Relaxed structures from a DFT study of an adlayer of CHC on Si/Ti-terminated C54-TiSi2(131) (axes a < b < c)

They can include metastable forms and reference structures, such as a clean host or a free molecule. Learned potentials proposed many of the starting structures, and made any amorphous part.

A slab (C18H9Si48Ti24), relaxed in rev-vdW-DF2 with the first 36 atoms held:
99
Lattice="11.2998 0 0 -0.3276 9.7828 0 0 0 25" pbc="T T F"
Ti 2.534 0.134 6.02
Si -0.004 1.211 6
Si 8.731 2.317 6.04
Ti 6.192 3.394 6.02
Si 3.653 4.472 6
Si 1.088 5.578 6.04
Ti 9.849 6.655 6.02
Si 7.311 7.733 6
Si 4.746 8.839 6.04
Si 6.667 0.95 6.575
Si 4.103 2.057 6.615
Ti 1.564 3.134 6.596
Si 10.325 4.211 6.575
Si 7.76 5.317 6.615
Ti 5.221 6.395 6.596
Si 2.682 7.472 6.575
Si 0.117 8.578 6.615
Ti 8.879 9.656 6.596
Si 4.083 0.167 8.302
Si 1.518 1.274 8.342
Ti 10.279 2.351 8.322
Si 7.74 3.428 8.302
Si 5.175 4.535 8.342
Ti 2.636 5.612 8.322
Si 0.098 6.689 8.302
Si 8.832 7.796 8.342
Ti 6.294 8.873 8.322
Si 8.189 1.013 8.918
Ti 5.651 2.09 8.898
Si 3.112 3.168 8.878
Si 0.547 4.274 8.918
Ti 9.308 5.351 8.898
Si 6.769 6.428 8.878
Si 4.204 7.535 8.918
Ti 1.666 8.612 8.898
Si 10.427 9.69 8.878
Si 7.854 8.866 10.54
Si 5.601 0.171 10.581
Si 0.481 2.372 10.566
Ti 6.721 4.554 10.596
Si 4.175 5.633 10.647
Si 1.619 6.753 10.612
Ti 3.05 1.314 10.697
Si 9.21 3.538 10.655
Ti 10.393 7.839 10.655
Si 7.196 2.124 11.14
Si 10.878 5.376 11.094
Ti 9.687 1.071 11.157
Si 4.606 3.261 11.238
Ti 2.057 4.32 11.161
Si 3.207 8.61 11.234
Si 8.328 6.45 11.265
Ti 5.774 7.549 11.319
Si 0.908 0.039 11.363
Si 4.679 1.277 12.754
Si 1.807 2.425 12.819
Si 5.799 5.593 12.797
Si 9.391 9.037 12.829
Ti 7.129 0.259 12.878
Ti 10.787 3.494 12.857
Si 0.773 7.827 12.914
Si 8.275 4.613 13.042
Ti 3.245 6.634 13.056
Si 8.761 2.217 13.37
Si 1.146 5.353 13.432
Si 7.379 7.609 13.431
Ti 6.222 3.206 13.547
Si 4.831 8.719 13.493
Ti 9.912 6.709 13.694
Ti 2.517 0.072 13.762
C 4.729 4.984 14.245
C 10.701 8.642 14.172
C 2.898 2.706 14.317
C 3.986 1.829 14.435
C 10.996 4.976 14.384
C 9.669 4.604 14.477
C 7.635 1.589 14.633
Si 0.039 1.726 14.617
C 2.194 7.861 14.624
C 3.499 8.28 14.561
Si 2.96 4.52 14.832
C -0.008 9.713 14.926
C 6.938 0.551 15.015
C 5.66 4.432 15.118
C 7.932 7.209 15.115
H 4.575 1.738 15.361
H 9.198 4.238 15.401
H 1.629 7.459 15.473
C 8.907 7.077 15.883
H 0.382 9.49 15.936
H 6.539 0.186 15.962
H 5.538 4.414 16.212
C 0.282 2.463 16.278
C 2.904 5.01 16.59
H 9.468 7.032 16.801
C 0.284 2.962 17.39
C 2.855 5.454 17.723
H 0.317 3.412 18.361
H 2.821 5.835 18.724

A slab (C20H10Si48Ti24), relaxed in rev-vdW-DF2 with the first 36 atoms held:
102
Lattice="11.2998 0 0 -0.3276 9.7828 0 0 0 25" pbc="T T F"
Ti 2.534 0.134 6.02
Si -0.004 1.211 6
Si 8.731 2.317 6.04
Ti 6.192 3.394 6.02
Si 3.653 4.472 6
Si 1.088 5.578 6.04
Ti 9.849 6.655 6.02
Si 7.311 7.733 6
Si 4.746 8.839 6.04
Si 6.667 0.95 6.575
Si 4.103 2.057 6.615
Ti 1.564 3.134 6.596
Si 10.325 4.211 6.575
Si 7.76 5.317 6.615
Ti 5.221 6.395 6.596
Si 2.682 7.472 6.575
Si 0.117 8.578 6.615
Ti 8.879 9.656 6.596
Si 4.083 0.167 8.302
Si 1.518 1.274 8.342
Ti 10.279 2.351 8.322
Si 7.74 3.428 8.302
Si 5.175 4.535 8.342
Ti 2.636 5.612 8.322
Si 0.098 6.689 8.302
Si 8.832 7.796 8.342
Ti 6.294 8.873 8.322
Si 8.189 1.013 8.918
Ti 5.651 2.09 8.898
Si 3.112 3.168 8.878
Si 0.547 4.274 8.918
Ti 9.308 5.351 8.898
Si 6.769 6.428 8.878
Si 4.204 7.535 8.918
Ti 1.666 8.612 8.898
Si 10.427 9.69 8.878
Si 5.625 0.211 10.571
Si 0.486 2.376 10.617
Ti 6.709 4.575 10.601
Si 1.633 6.757 10.581
Si 7.839 8.902 10.566
Ti 3.049 1.318 10.688
Si 9.226 3.513 10.677
Si 4.164 5.651 10.689
Ti 10.374 7.862 10.692
Ti 2.055 4.327 11.135
Si 0.924 0.009 11.229
Si 7.225 2.155 11.181
Si 4.606 3.278 11.228
Si 10.872 5.397 11.17
Si 3.23 8.624 11.166
Ti 9.697 1.067 11.271
Si 8.299 6.465 11.267
Ti 5.758 7.585 11.264
Si 4.692 1.206 12.732
Si 8.209 4.492 12.796
Si 5.801 5.699 12.798
Si 0.681 7.791 12.845
Ti 7.156 0.329 12.871
Si 2.121 2.497 12.863
Ti 10.818 3.482 12.926
Si 9.248 8.941 12.926
Ti 3.15 6.892 13.073
Si 1.183 5.393 13.409
Si 7.283 7.668 13.487
Si 4.915 8.791 13.534
Ti 2.31 9.704 13.512
Ti 5.947 3.276 13.595
Ti 9.825 6.406 13.707
Si 9.354 1.756 13.966
C 3.432 3.21 14.042
C 0.418 9.405 14.118
C 10.652 8.432 14.223
C 7.559 1.977 14.311
Si 0.655 1.483 14.372
C 4.125 2.034 14.4
C 5.132 5.268 14.505
C -0.032 4.883 14.627
C 3.663 8.404 14.735
C 6.558 1.332 14.85
Si 3.277 4.884 14.794
C 10.224 4.111 14.9
C 7.947 6.939 14.988
C 2.545 7.754 14.988
H 10.392 8.129 15.255
H 4.149 1.596 15.403
C 5.815 4.481 15.373
C 9.615 0.878 15.592
C 8.793 6.374 15.736
H 6.153 0.985 15.795
H 9.608 3.958 15.786
H 1.891 7.606 15.845
C 1.311 1.831 16.044
H 5.619 4.37 16.448
C 2.907 5.109 16.573
C 9.632 0.41 16.721
H 9.071 6.033 16.724
C 1.751 2.024 17.164
C 2.647 5.373 17.733
H 9.361 9.78 17.709
H 2.15 2.216 18.139
H 2.417 5.591 18.756

A slab (C20H10Si48Ti24), relaxed in rev-vdW-DF2 with the first 36 atoms held:
102
Lattice="11.2998 0 0 -0.3276 9.7828 0 0 0 25" pbc="T T F"
Ti 2.534 0.134 6.02
Si -0.004 1.211 6
Si 8.731 2.317 6.04
Ti 6.192 3.394 6.02
Si 3.653 4.472 6
Si 1.088 5.578 6.04
Ti 9.849 6.655 6.02
Si 7.311 7.733 6
Si 4.746 8.839 6.04
Si 6.667 0.95 6.575
Si 4.103 2.057 6.615
Ti 1.564 3.134 6.596
Si 10.325 4.211 6.575
Si 7.76 5.317 6.615
Ti 5.221 6.395 6.596
Si 2.682 7.472 6.575
Si 0.117 8.578 6.615
Ti 8.879 9.656 6.596
Si 4.083 0.167 8.302
Si 1.518 1.274 8.342
Ti 10.279 2.351 8.322
Si 7.74 3.428 8.302
Si 5.175 4.535 8.342
Ti 2.636 5.612 8.322
Si 0.098 6.689 8.302
Si 8.832 7.796 8.342
Ti 6.294 8.873 8.322
Si 8.189 1.013 8.918
Ti 5.651 2.09 8.898
Si 3.112 3.168 8.878
Si 0.547 4.274 8.918
Ti 9.308 5.351 8.898
Si 6.769 6.428 8.878
Si 4.204 7.535 8.918
Ti 1.666 8.612 8.898
Si 10.427 9.69 8.878
Si 5.662 0.182 10.518
Si 9.274 3.501 10.649
Si 4.143 5.664 10.604
Si 1.627 6.756 10.585
Si 7.86 8.878 10.552
Ti 3.022 1.333 10.658
Si 0.496 2.39 10.662
Ti 6.705 4.575 10.681
Ti 10.364 7.863 10.694
Ti 2.06 4.335 11.134
Ti 9.704 1.066 11.236
Si 7.256 2.15 11.166
Si 4.588 3.266 11.209
Si 10.881 5.41 11.206
Si 3.234 8.651 11.153
Si 0.914 0.021 11.267
Ti 5.783 7.567 11.262
Si 8.272 6.463 11.39
Si 4.693 1.138 12.586
Ti 7.145 0.294 12.822
Si 5.453 5.689 12.815
Si 0.713 7.791 12.814
Ti 3.122 6.862 12.936
Si 9.259 8.99 12.922
Si 2.23 2.625 12.962
Ti 10.8 3.532 12.985
Si 8.306 4.424 12.957
Ti 5.941 3.099 13.479
Si 1.315 5.367 13.486
Si 7.323 7.676 13.474
Si 4.896 8.723 13.462
Ti 2.342 9.774 13.488
Ti 9.849 6.498 13.741
Si 9.309 1.747 13.941
C 3.711 3.288 14.017
C 0.438 9.53 14.071
C 10.727 8.514 14.179
C 7.495 1.85 14.316
C 4.161 1.953 14.275
Si 0.689 1.587 14.408
C 5.954 5.031 14.491
C 7.25 4.53 14.577
C 3.64 8.316 14.64
C 0.041 4.982 14.667
Si 4.062 4.97 14.727
C 6.52 1.101 14.788
C 2.415 7.87 14.844
C 10.312 4.223 14.988
C 8.022 7.147 15.045
H 10.485 8.206 15.215
H 4.086 1.449 15.25
H 7.716 4.229 15.521
C 9.64 0.918 15.582
H 6.051 0.822 15.727
H 1.775 7.622 15.689
C 8.913 6.667 15.803
H 9.76 4.062 15.913
C 1.354 1.96 16.071
C 3.579 5.281 16.473
C 9.716 0.504 16.73
H 9.227 6.412 16.808
C 1.831 2.277 17.148
C 3.271 5.609 17.607
H 9.825 0.141 17.733
H 2.262 2.574 18.082
H 3.006 5.889 18.607

A slab (C20H10Si48Ti24), relaxed in rev-vdW-DF2 with the first 36 atoms held:
102
Lattice="11.2998 0 0 -0.3276 9.7828 0 0 0 25" pbc="T T F"
Ti 2.534 0.134 6.02
Si -0.004 1.211 6
Si 8.731 2.317 6.04
Ti 6.192 3.394 6.02
Si 3.653 4.472 6
Si 1.088 5.578 6.04
Ti 9.849 6.655 6.02
Si 7.311 7.733 6
Si 4.746 8.839 6.04
Si 6.667 0.95 6.575
Si 4.103 2.057 6.615
Ti 1.564 3.134 6.596
Si 10.325 4.211 6.575
Si 7.76 5.317 6.615
Ti 5.221 6.395 6.596
Si 2.682 7.472 6.575
Si 0.117 8.578 6.615
Ti 8.879 9.656 6.596
Si 4.083 0.167 8.302
Si 1.518 1.274 8.342
Ti 10.279 2.351 8.322
Si 7.74 3.428 8.302
Si 5.175 4.535 8.342
Ti 2.636 5.612 8.322
Si 0.098 6.689 8.302
Si 8.832 7.796 8.342
Ti 6.294 8.873 8.322
Si 8.189 1.013 8.918
Ti 5.651 2.09 8.898
Si 3.112 3.168 8.878
Si 0.547 4.274 8.918
Ti 9.308 5.351 8.898
Si 6.769 6.428 8.878
Si 4.204 7.535 8.918
Ti 1.666 8.612 8.898
Si 10.427 9.69 8.878
Si 5.643 0.176 10.562
Ti 3.043 1.32 10.648
Si 0.495 2.372 10.638
Si 9.257 3.488 10.609
Si 4.147 5.654 10.648
Si 1.624 6.735 10.575
Ti 10.352 7.826 10.611
Si 7.849 8.895 10.568
Ti 6.683 4.594 10.707
Si 3.235 8.648 11.134
Si 0.918 0.002 11.239
Si 7.212 2.13 11.168
Si 4.596 3.246 11.25
Ti 2.061 4.302 11.184
Si 10.871 5.384 11.167
Ti 9.697 1.081 11.275
Si 8.275 6.491 11.363
Ti 5.777 7.543 11.351
Si 4.636 1.135 12.7
Si 8.353 4.357 12.685
Si 0.628 7.784 12.677
Ti 7.148 0.31 12.866
Si 2.145 2.444 12.902
Ti 3.063 6.909 12.917
Si 9.38 9.015 12.942
Ti 10.809 3.486 13.019
Si 5.413 5.737 13.083
Si 1.142 5.46 13.412
Si 7.394 7.681 13.456
Si 4.888 8.75 13.515
Ti 2.233 9.643 13.501
Ti 5.937 3.173 13.559
Ti 9.91 6.573 13.795
C 3.586 3.322 13.924
Si 9.301 1.749 14.026
C 10.82 8.491 14.098
C 4.126 2.069 14.322
C 7.487 1.878 14.374
Si 0.669 1.528 14.538
Si 3.467 5.036 14.527
C -0.044 4.958 14.672
C 5.982 5.144 14.714
C 3.657 8.302 14.695
C 6.545 1.076 14.828
C 0.308 9.457 14.838
C 10.343 4.069 15.022
C 8.008 6.986 14.99
C 2.425 7.946 14.958
H 3.987 1.62 15.314
C 6.367 4.162 15.444
C 9.537 0.965 15.705
C 8.942 6.577 15.749
H 6.026 0.866 15.759
H 1.867 7.519 15.788
H 9.761 3.925 15.934
H 0.421 9.323 15.926
C 1.387 2.143 16.108
C 3.425 5.32 16.338
H 6.75 3.905 16.426
H 9.232 6.358 16.77
C 9.502 0.617 16.877
C 1.825 2.538 17.175
C 3.402 5.656 17.51
H 9.529 0.282 17.894
H 2.227 2.909 18.095
H 3.387 5.944 18.542

A slab (C20H10Si48Ti24), relaxed in rev-vdW-DF2 with the first 36 atoms held:
102
Lattice="11.2998 0 0 -0.3276 9.7828 0 0 0 25" pbc="T T F"
Ti 2.534 0.134 6.02
Si -0.004 1.211 6
Si 8.731 2.317 6.04
Ti 6.192 3.394 6.02
Si 3.653 4.472 6
Si 1.088 5.578 6.04
Ti 9.849 6.655 6.02
Si 7.311 7.733 6
Si 4.746 8.839 6.04
Si 6.667 0.95 6.575
Si 4.103 2.057 6.615
Ti 1.564 3.134 6.596
Si 10.325 4.211 6.575
Si 7.76 5.317 6.615
Ti 5.221 6.395 6.596
Si 2.682 7.472 6.575
Si 0.117 8.578 6.615
Ti 8.879 9.656 6.596
Si 4.083 0.167 8.302
Si 1.518 1.274 8.342
Ti 10.279 2.351 8.322
Si 7.74 3.428 8.302
Si 5.175 4.535 8.342
Ti 2.636 5.612 8.322
Si 0.098 6.689 8.302
Si 8.832 7.796 8.342
Ti 6.294 8.873 8.322
Si 8.189 1.013 8.918
Ti 5.651 2.09 8.898
Si 3.112 3.168 8.878
Si 0.547 4.274 8.918
Ti 9.308 5.351 8.898
Si 6.769 6.428 8.878
Si 4.204 7.535 8.918
Ti 1.666 8.612 8.898
Si 10.427 9.69 8.878
Si 5.631 0.209 10.563
Si 0.488 2.371 10.609
Ti 6.71 4.566 10.586
Si 1.63 6.737 10.589
Si 7.844 8.906 10.562
Ti 3.06 1.307 10.663
Si 9.218 3.515 10.684
Si 4.166 5.643 10.672
Ti 10.38 7.854 10.678
Si 0.957 0.003 11.227
Si 7.218 2.151 11.183
Si 4.61 3.261 11.201
Ti 2.067 4.306 11.163
Si 10.864 5.383 11.162
Ti 5.763 7.593 11.249
Si 3.244 8.615 11.182
Ti 9.701 1.08 11.279
Si 8.297 6.474 11.254
Si 4.67 1.183 12.723
Si 5.79 5.694 12.741
Si 2.065 2.413 12.837
Si 8.166 4.527 12.814
Si 0.711 7.819 12.814
Ti 7.143 0.331 12.871
Ti 10.79 3.461 12.938
Si 9.195 8.956 12.905
Ti 3.173 6.855 13.121
Si 1.119 5.406 13.397
Si 7.266 7.636 13.472
Si 4.913 8.793 13.527
Ti 2.324 9.686 13.525
Ti 5.881 3.294 13.58
Ti 9.847 6.481 13.712
Si 9.278 1.778 13.975
C 3.358 3.19 14.004
C 10.566 8.369 14.075
C 7.485 2.014 14.307
Si 0.561 1.447 14.364
C 4.068 2.022 14.369
C 4.974 5.304 14.391
C 0.268 9.334 14.41
C -0.099 4.894 14.625
C 6.501 1.317 14.822
Si 3.159 4.848 14.77
C 3.7 8.404 14.775
C 10.15 4.124 14.883
C 7.89 6.94 15.016
C 2.713 7.577 15.067
C 5.729 4.596 15.281
H 0.893 9.028 15.284
H 4.078 1.593 15.377
C 9.517 0.895 15.602
H 9.484 4.026 15.741
H 6.078 0.991 15.766
C 8.83 6.577 15.77
H 2.066 7.453 15.937
C 1.292 1.811 16.006
H 5.586 4.563 16.369
C 2.873 5.025 16.57
C 9.517 0.424 16.729
H 9.242 6.371 16.746
C 1.749 1.976 17.125
C 2.657 5.245 17.748
H 9.233 9.775 17.708
H 2.163 2.15 18.097
H 2.467 5.423 18.787

A slab (C24H12Si48Ti24), relaxed in rev-vdW-DF2 with the first 36 atoms held:
108
Lattice="11.2998 0 0 -0.3276 9.7828 0 0 0 25" pbc="T T F"
Ti 2.534 0.134 6.02
Si -0.004 1.211 6
Si 8.731 2.317 6.04
Ti 6.192 3.394 6.02
Si 3.653 4.472 6
Si 1.088 5.578 6.04
Ti 9.849 6.655 6.02
Si 7.311 7.733 6
Si 4.746 8.839 6.04
Si 6.667 0.95 6.575
Si 4.103 2.057 6.615
Ti 1.564 3.134 6.596
Si 10.325 4.211 6.575
Si 7.76 5.317 6.615
Ti 5.221 6.395 6.596
Si 2.682 7.472 6.575
Si 0.117 8.578 6.615
Ti 8.879 9.656 6.596
Si 4.083 0.167 8.302
Si 1.518 1.274 8.342
Ti 10.279 2.351 8.322
Si 7.74 3.428 8.302
Si 5.175 4.535 8.342
Ti 2.636 5.612 8.322
Si 0.098 6.689 8.302
Si 8.832 7.796 8.342
Ti 6.294 8.873 8.322
Si 8.189 1.013 8.918
Ti 5.651 2.09 8.898
Si 3.112 3.168 8.878
Si 0.547 4.274 8.918
Ti 9.308 5.351 8.898
Si 6.769 6.428 8.878
Si 4.204 7.535 8.918
Ti 1.666 8.612 8.898
Si 10.427 9.69 8.878
Si 5.625 0.216 10.609
Si 0.512 2.394 10.609
Si 4.159 5.644 10.59
Si 1.636 6.717 10.554
Ti 10.355 7.804 10.554
Si 7.817 8.888 10.618
Ti 3.076 1.345 10.703
Si 9.247 3.482 10.656
Ti 6.739 4.56 10.703
Si 4.641 3.276 11.132
Si 10.856 5.352 11.067
Si 3.168 8.685 11.141
Si 7.2 2.087 11.238
Ti 2.068 4.264 11.247
Si 0.9 0.041 11.254
Si 8.232 6.525 11.305
Ti 5.664 7.598 11.289
Ti 9.701 1.08 11.35
Si 0.602 7.798 12.566
Si 9.381 8.869 12.721
Si 4.862 1.253 12.801
Si 2.665 2.345 12.928
Si 8.406 4.46 12.889
Ti 3.062 6.894 12.872
Ti 10.818 3.642 12.956
Si 4.986 5.291 12.975
Ti 7.235 0.195 13.053
Si 1.035 5.575 13.226
Si 11.223 1.157 13.402
Si 6.679 7.357 13.49
C 1.634 3.8 13.622
Ti 1.899 9.616 13.603
Si 4.559 8.801 13.717
Ti 9.9 6.615 13.797
Si 8.78 2.099 13.86
Ti 6.262 3.391 13.87
C 1.114 2.509 14.149
C 8.235 8.217 14.077
C 4.157 2.412 14.195
C 4.352 3.845 14.242
C -0.278 8.385 14.159
C 6.368 5.729 14.267
C 7.595 5.071 14.495
Si 2.927 4.979 14.597
C 3.037 8.013 14.556
C -0.083 9.656 14.718
C 10.641 4.683 14.798
C 5.668 9.341 15.069
H 3.954 1.93 15.166
H 1.141 2.371 15.24
C 8.742 7.601 15.188
H 8.102 5.053 15.461
C 6.9 0.257 15.559
C 9.429 2.017 15.584
C 2.4 8.54 15.685
H 0.138 0.104 15.786
C 10.524 5.479 15.764
C 6.416 3.093 15.946
H 1.537 7.974 16.062
H 7.555 0.769 16.244
H 8.295 7.578 16.19
C 2.603 5.021 16.393
C 2.813 9.627 16.482
C 9.797 1.949 16.748
H 10.438 5.845 16.771
C 3.413 0.829 17.15
C 6.377 3.051 17.175
C 2.477 5.091 17.602
H 3.736 1.691 17.699
H 10.131 1.929 17.766
H 6.376 3.008 18.247
H 2.362 5.15 18.666

A slab (C24H12Si48Ti24), relaxed in rev-vdW-DF2 with the first 36 atoms held:
108
Lattice="11.2998 0 0 -0.3276 9.7828 0 0 0 25" pbc="T T F"
Ti 2.534 0.134 6.02
Si -0.004 1.211 6
Si 8.731 2.317 6.04
Ti 6.192 3.394 6.02
Si 3.653 4.472 6
Si 1.088 5.578 6.04
Ti 9.849 6.655 6.02
Si 7.311 7.733 6
Si 4.746 8.839 6.04
Si 6.667 0.95 6.575
Si 4.103 2.057 6.615
Ti 1.564 3.134 6.596
Si 10.325 4.211 6.575
Si 7.76 5.317 6.615
Ti 5.221 6.395 6.596
Si 2.682 7.472 6.575
Si 0.117 8.578 6.615
Ti 8.879 9.656 6.596
Si 4.083 0.167 8.302
Si 1.518 1.274 8.342
Ti 10.279 2.351 8.322
Si 7.74 3.428 8.302
Si 5.175 4.535 8.342
Ti 2.636 5.612 8.322
Si 0.098 6.689 8.302
Si 8.832 7.796 8.342
Ti 6.294 8.873 8.322
Si 8.189 1.013 8.918
Ti 5.651 2.09 8.898
Si 3.112 3.168 8.878
Si 0.547 4.274 8.918
Ti 9.308 5.351 8.898
Si 6.769 6.428 8.878
Si 4.204 7.535 8.918
Ti 1.666 8.612 8.898
Si 10.427 9.69 8.878
Si 4.112 5.625 10.487
Si 0.517 2.382 10.601
Si 9.251 3.463 10.634
Si 1.64 6.752 10.61
Ti 10.384 7.823 10.58
Si 7.823 8.882 10.582
Si 5.629 0.191 10.66
Ti 3.084 1.312 10.665
Ti 6.729 4.583 10.689
Si 10.863 5.368 11.064
Si 7.157 2.115 11.245
Si 4.619 3.266 11.23
Ti 2.055 4.289 11.233
Ti 5.714 7.5 11.171
Si 3.249 8.655 11.237
Si 0.924 0.043 11.297
Si 8.272 6.524 11.266
Ti 9.711 1.067 11.358
Si 5.097 5.415 12.699
Si 0.615 7.83 12.661
Si 9.225 8.852 12.74
Si 8.379 4.45 12.829
Si 4.778 1.086 12.921
Si 2.682 2.398 12.856
Ti 10.802 3.626 12.926
Ti 7.189 0.195 13.003
Ti 3.052 6.869 12.974
Si 0.991 5.564 13.23
Si 11.229 1.123 13.408
C 1.608 3.795 13.591
Si 6.028 7.53 13.75
Si 8.733 2.104 13.841
Ti 6.229 3.37 13.822
Ti 9.771 6.646 13.767
Ti 1.996 9.647 13.921
C 4.176 2.547 13.968
C 1.094 2.488 14.094
C 6.328 5.729 14.13
C 7.925 8.276 14.064
C 10.849 8.362 14.178
C 7.56 5.163 14.367
Si 4.551 9.114 14.628
C 10.563 4.691 14.743
Si 2.9 4.862 14.68
C 2.489 7.611 14.839
C -0.132 9.604 14.751
C 6.597 0.533 14.915
C 4.152 3.474 14.981
C 8.454 7.616 15.109
H 1.139 2.359 15.183
H 8.055 5.171 15.338
C 9.37 1.894 15.551
C 10.42 5.51 15.69
H 11.266 0.085 15.788
C 2.659 0.706 15.843
C 6.701 3.245 15.871
C 1.935 8.033 15.878
C 5.875 0.251 15.962
H 4.492 3.309 16.005
H 8 7.473 16.099
C 2.269 5.012 16.411
C 9.802 1.818 16.69
H 10.338 5.868 16.702
H 1.505 8.21 16.844
H 5.684 0.545 16.989
C 2.753 1.237 16.951
C 6.862 3.34 17.087
C 2.013 5.034 17.603
H 10.179 1.765 17.692
H 2.862 1.754 17.885
H 7.038 3.387 18.144
H 1.77 5.058 18.646

A slab (C24H12Si48Ti24), relaxed in rev-vdW-DF2 with the first 36 atoms held:
108
Lattice="11.2998 0 0 -0.3276 9.7828 0 0 0 25" pbc="T T F"
Ti 2.534 0.134 6.02
Si -0.004 1.211 6
Si 8.731 2.317 6.04
Ti 6.192 3.394 6.02
Si 3.653 4.472 6
Si 1.088 5.578 6.04
Ti 9.849 6.655 6.02
Si 7.311 7.733 6
Si 4.746 8.839 6.04
Si 6.667 0.95 6.575
Si 4.103 2.057 6.615
Ti 1.564 3.134 6.596
Si 10.325 4.211 6.575
Si 7.76 5.317 6.615
Ti 5.221 6.395 6.596
Si 2.682 7.472 6.575
Si 0.117 8.578 6.615
Ti 8.879 9.656 6.596
Si 4.083 0.167 8.302
Si 1.518 1.274 8.342
Ti 10.279 2.351 8.322
Si 7.74 3.428 8.302
Si 5.175 4.535 8.342
Ti 2.636 5.612 8.322
Si 0.098 6.689 8.302
Si 8.832 7.796 8.342
Ti 6.294 8.873 8.322
Si 8.189 1.013 8.918
Ti 5.651 2.09 8.898
Si 3.112 3.168 8.878
Si 0.547 4.274 8.918
Ti 9.308 5.351 8.898
Si 6.769 6.428 8.878
Si 4.204 7.535 8.918
Ti 1.666 8.612 8.898
Si 10.427 9.69 8.878
Si 5.634 0.157 10.572
Ti 3.077 1.353 10.634
Si 0.49 2.426 10.629
Si 1.597 6.725 10.583
Ti 10.391 7.818 10.6
Si 7.818 8.869 10.638
Si 9.217 3.491 10.698
Ti 6.72 4.591 10.72
Si 4.158 5.676 10.661
Si 4.612 3.284 11.045
Si 0.928 0.058 11.145
Si 10.826 5.344 11.073
Si 3.223 8.648 11.059
Si 7.168 2.063 11.191
Ti 2.068 4.287 11.258
Si 8.282 6.513 11.308
Ti 9.736 1.06 11.402
Ti 5.683 7.58 11.436
Si 0.746 7.978 12.65
Si 4.84 1.387 12.682
Si 9.329 8.838 12.788
Si 2.541 2.272 12.907
Si 5.216 5.149 12.94
Ti 3.056 6.87 12.898
Ti 7.131 0.147 12.993
Ti 10.743 3.656 13.013
Si 8.15 4.336 13.016
Si 0.928 5.608 13.129
Si -0.019 1.124 13.46
C 1.604 3.863 13.646
Si 4.204 9.006 13.607
Si 8.729 2.06 13.728
Ti 9.783 6.625 13.88
C 1.061 2.54 14.13
C 4.096 2.509 14.08
C 4.404 3.962 14.203
C 6.32 5.976 14.197
C 10.933 8.323 14.16
C 8.163 8.351 14.198
Si 6.318 7.782 14.33
C 7.411 5.165 14.531
Ti 6.215 2.865 14.63
C -0.189 9.621 14.808
Si 2.86 4.657 14.938
C 10.508 4.688 14.853
C 5.531 9.336 14.903
H 3.835 2.012 15.04
C 2.507 6.508 14.954
Ti 1.733 8.582 14.97
C 6.416 0.783 15.194
H 1.154 2.345 15.21
C 8.63 7.675 15.278
C 9.164 2.067 15.515
H 7.944 5.258 15.483
H 10.933 0.045 15.763
C 10.337 5.476 15.818
H 7.245 0.795 15.922
C 1.871 6.953 16.072
C 2.95 0.125 16.28
H 8.214 7.649 16.296
C 6.047 3.321 16.634
C 2.42 3.967 16.573
C 9.373 2.099 16.719
H 10.225 5.826 16.83
H 1.696 6.428 17.014
C 3.601 0.749 17.118
C 2.053 3.51 17.638
H 4.215 1.328 17.783
H 9.541 2.152 17.776
C 5.931 3.683 17.804
H 1.75 3.078 18.571
H 5.82 4.016 18.817
